Relaxed structures: P-62m SrP(10-10) on Fd-3m Si(100)

2 cells of SrP(10-10) on 6 of Si(100), with [1-210] along [011]; the film is strained by −4.4% and −4.6% in the plane and +3.7% along its normal. The learned potential PET-MAD placed the film on the substrate, for up to three pairs of terminations. DFT then relaxed up to 6 Å on each side of the interface, with the rest of the substrate held and the rest of the film rigid, and the same atoms of each slab alone.

The interface (12 H, 48 P, 102 Si and 48 Sr atoms), relaxed in r2SCAN+rVV10:
210
Lattice="7.6806 0 0 0 11.5209 0 0 0 64.8" pbc="T T F"
H 1.923 1.66 6.521
H 5.763 1.66 6.521
H 1.923 5.5 6.521
H 5.763 5.5 6.521
H 1.923 9.34 6.521
H 5.763 9.34 6.521
H 1.915 3.691 7.67
H 5.755 3.691 7.67
H 1.915 7.531 7.67
H 5.755 7.531 7.67
H 1.915 11.371 7.67
H 5.755 11.371 7.67
Si 1.92 2.223 7.894
Si 5.76 2.223 7.894
Si 1.92 6.063 7.894
Si 5.76 6.063 7.894
Si 1.92 9.904 7.894
Si 5.76 9.904 7.894
Si 3.839 1.896 9.185
Si 7.679 1.896 9.185
Si 3.839 5.736 9.185
Si 7.679 5.736 9.185
Si 3.839 9.576 9.185
Si 7.679 9.576 9.185
Si 0 3.818 10.542
Si 3.841 3.818 10.542
Si 0 7.658 10.542
Si 3.841 7.658 10.542
Si 0 11.498 10.542
Si 3.841 11.498 10.542
Si 1.92 0.002 11.898
Si 5.76 0.002 11.898
Si 1.92 3.842 11.898
Si 5.76 3.842 11.898
Si 1.92 7.683 11.898
Si 5.76 7.683 11.898
Si 1.92 1.92 13.253
Si 5.76 1.92 13.253
Si 1.92 5.76 13.253
Si 5.76 5.76 13.253
Si 1.92 9.601 13.253
Si 5.76 9.601 13.253
Si 0 1.92 14.61
Si 3.84 1.92 14.61
Si 0 5.76 14.61
Si 3.84 5.76 14.61
Si 0 9.601 14.61
Si 3.84 9.601 14.61
Si 0 0 15.968
Si 3.84 0 15.968
Si 0 3.84 15.968
Si 3.84 3.84 15.968
Si 0 7.681 15.968
Si 3.84 7.681 15.968
Si 1.92 0 17.326
Si 5.76 0 17.326
Si 1.92 3.84 17.326
Si 5.76 3.84 17.326
Si 1.92 7.681 17.326
Si 5.76 7.681 17.326
Si 1.92 1.92 18.684
Si 5.76 1.92 18.684
Si 1.92 5.76 18.684
Si 5.76 5.76 18.684
Si 1.92 9.601 18.684
Si 5.76 9.601 18.684
Si 0 1.92 20.041
Si 3.84 1.92 20.041
Si 0 5.76 20.041
Si 3.84 5.76 20.041
Si 0 9.601 20.041
Si 3.84 9.601 20.041
Si 0 0 21.399
Si 3.84 0 21.399
Si 0 3.84 21.399
Si 3.84 3.84 21.399
Si 0 7.681 21.399
Si 3.84 7.681 21.399
Si 1.92 0 22.757
Si 5.76 0 22.757
Si 1.92 3.84 22.757
Si 5.76 3.84 22.757
Si 1.92 7.681 22.757
Si 5.76 7.681 22.757
Si 1.92 1.92 24.115
Si 5.76 1.92 24.115
Si 1.92 5.76 24.115
Si 5.76 5.76 24.115
Si 1.92 9.601 24.115
Si 5.76 9.601 24.115
Si 3.821 1.895 25.442
Si 0.01 1.913 25.534
Si 3.847 5.701 25.456
Si 7.673 5.833 25.466
Si 0.007 9.561 25.493
Si 3.838 9.662 25.47
Si 3.862 7.678 26.679
Si 3.843 3.757 26.825
Si 7.677 3.941 26.799
Si 3.815 0.06 26.894
Si 7.653 7.686 26.948
Si 0.023 11.44 26.882
Si 2.038 7.667 28.12
Si 5.774 3.794 28.171
Si 1.911 3.895 28.176
Si 5.619 7.678 28.209
Si 5.761 11.51 28.222
Si 1.913 11.495 28.352
Si 1.241 2.023 29.431
Si 5.121 5.69 29.434
Si 2.687 5.801 29.41
Si 6.506 1.902 29.466
Si 2.641 9.473 29.512
Si 5.065 9.616 29.512
Sr 7.159 4.418 31.409
P 1.911 6.355 31.505
Sr 7.293 10.486 31.452
P 1.921 2.493 31.553
P 1.971 8.642 31.583
Sr 4.73 7.521 31.806
Sr 4.658 1.511 31.86
P 2.072 0.384 32.163
P 5.797 3.424 34.027
Sr 3.043 4.506 33.95
P 5.86 5.653 34.032
Sr 0.598 7.407 34.035
P 5.931 9.158 34.077
P 5.87 11.374 34.107
Sr 0.5 1.648 34.176
Sr 3.122 10.238 34.2
Sr 4.711 1.652 36.289
Sr 4.739 7.386 36.289
P 2.02 0.485 36.484
P 1.974 2.773 36.481
P 2.02 6.245 36.484
P 1.974 8.534 36.481
Sr 7.18 4.519 36.657
Sr 7.18 10.279 36.657
Sr 3.341 4.518 38.708
Sr 3.341 10.278 38.708
P 5.861 0.483 38.884
P 5.815 2.771 38.888
P 5.861 6.243 38.884
P 5.815 8.531 38.888
Sr 0.886 1.644 39.074
Sr 0.886 7.404 39.074
Sr 4.442 1.606 41.302
P 2.064 3.4 41.301
Sr 6.905 4.49 41.301
P 1.988 5.634 41.302
Sr 4.442 7.366 41.302
P 2.064 9.16 41.301
Sr 6.905 10.251 41.301
P 1.988 11.395 41.302
Sr 0.885 1.643 43.531
Sr 0.885 7.403 43.531
P 5.86 0.485 43.719
P 5.814 2.773 43.717
P 5.86 6.245 43.719
P 5.814 8.534 43.717
Sr 3.34 4.519 43.893
Sr 3.34 10.279 43.893
Sr 7.181 4.518 45.943
Sr 7.181 10.278 45.943
P 2.02 0.483 46.12
P 1.975 2.771 46.123
P 2.02 6.243 46.12
P 1.975 8.531 46.123
Sr 4.726 1.644 46.31
Sr 4.726 7.404 46.31
Sr 0.602 1.606 48.538
P 5.904 3.4 48.537
Sr 3.065 4.49 48.537
P 5.829 5.634 48.538
Sr 0.602 7.366 48.538
P 5.904 9.16 48.537
Sr 3.065 10.251 48.537
P 5.829 11.395 48.538
Sr 4.726 1.643 50.767
Sr 4.726 7.403 50.767
P 2.02 0.485 50.955
P 1.974 2.773 50.952
P 2.02 6.245 50.955
P 1.974 8.534 50.952
Sr 7.18 4.519 51.128
Sr 7.18 10.279 51.128
Sr 3.341 4.518 53.179
Sr 3.341 10.278 53.179
P 5.861 0.483 53.356
P 5.815 2.771 53.359
P 5.861 6.243 53.356
P 5.815 8.531 53.359
Sr 0.886 1.644 53.546
Sr 0.886 7.404 53.546
Sr 4.428 1.629 55.722
Sr 4.428 7.389 55.722
P 2.02 3.396 55.836
Sr 6.889 4.509 55.774
P 2.019 5.631 55.835
P 2.02 9.157 55.836
Sr 6.889 10.27 55.774
P 2.019 11.392 55.835
Sr 0.778 1.632 58.004
Sr 0.778 7.392 58.004
P 5.832 0.517 58.087
P 5.829 2.733 58.096
P 5.832 6.277 58.087
P 5.829 8.493 58.096
Sr 3.6 4.508 58.3
Sr 3.6 10.268 58.3

The strained slab of P-62m SrP(10-10) alone (48 P and 48 Sr atoms), relaxed in r2SCAN+rVV10:
96
Lattice="7.6806 0 0 0 11.5209 0 0 0 40.32" pbc="T T F"
Sr 7.408 4.523 6.797
Sr 7.408 10.283 6.798
P 1.964 0.516 6.97
P 1.952 2.753 6.958
P 1.964 6.277 6.97
P 1.952 8.514 6.958
Sr 4.57 1.645 7.127
Sr 4.57 7.406 7.127
P 5.83 3.411 9.242
P 5.83 5.638 9.242
P 5.83 9.172 9.242
P 5.83 11.399 9.243
Sr 0.561 1.639 9.347
Sr 3.01 4.52 9.297
Sr 0.561 7.399 9.347
Sr 3.01 10.28 9.298
Sr 4.697 1.651 11.522
Sr 4.697 7.412 11.522
P 1.995 0.496 11.728
P 1.949 2.785 11.725
P 1.995 6.256 11.728
P 1.949 8.545 11.725
Sr 7.156 4.53 11.901
Sr 7.156 10.29 11.901
Sr 3.316 4.529 13.952
Sr 3.316 10.29 13.952
P 5.836 0.494 14.128
P 5.791 2.782 14.132
P 5.836 6.255 14.128
P 5.791 8.543 14.132
Sr 0.862 1.655 14.318
Sr 0.862 7.416 14.318
Sr 4.418 1.617 16.546
P 2.039 3.411 16.546
Sr 6.881 4.502 16.546
P 1.964 5.646 16.546
Sr 4.418 7.377 16.546
P 2.039 9.172 16.546
Sr 6.881 10.262 16.546
P 1.964 11.406 16.546
Sr 0.861 1.654 18.775
Sr 0.861 7.414 18.775
P 5.835 0.496 18.964
P 5.789 2.785 18.961
P 5.835 6.256 18.964
P 5.789 8.545 18.961
Sr 3.315 4.53 19.137
Sr 3.315 10.29 19.137
Sr 7.156 4.529 21.188
Sr 7.156 10.29 21.188
P 1.996 0.494 21.364
P 1.95 2.782 21.367
P 1.996 6.255 21.364
P 1.95 8.543 21.367
Sr 4.702 1.655 21.554
Sr 4.702 7.416 21.554
Sr 0.577 1.617 23.782
P 5.88 3.411 23.782
Sr 3.04 4.502 23.782
P 5.804 5.646 23.782
Sr 0.577 7.377 23.782
P 5.88 9.172 23.782
Sr 3.04 10.262 23.782
P 5.804 11.406 23.782
Sr 4.701 1.654 26.011
Sr 4.701 7.414 26.011
P 1.995 0.496 26.199
P 1.949 2.785 26.197
P 1.995 6.256 26.199
P 1.949 8.545 26.197
Sr 7.156 4.53 26.373
Sr 7.156 10.29 26.373
Sr 3.316 4.529 28.424
Sr 3.316 10.29 28.424
P 5.836 0.494 28.6
P 5.791 2.782 28.603
P 5.836 6.255 28.6
P 5.791 8.543 28.603
Sr 0.862 1.655 28.79
Sr 0.862 7.416 28.79
Sr 4.403 1.64 30.966
Sr 6.864 4.521 31.018
Sr 4.403 7.401 30.966
Sr 6.864 10.281 31.018
P 1.995 3.408 31.08
P 1.994 5.643 31.079
P 1.995 9.168 31.08
P 1.994 11.403 31.079
Sr 0.753 1.643 33.248
Sr 0.753 7.404 33.248
P 5.807 0.528 33.331
P 5.804 2.744 33.34
P 5.807 6.289 33.331
P 5.804 8.504 33.34
Sr 3.575 4.519 33.544
Sr 3.575 10.279 33.544
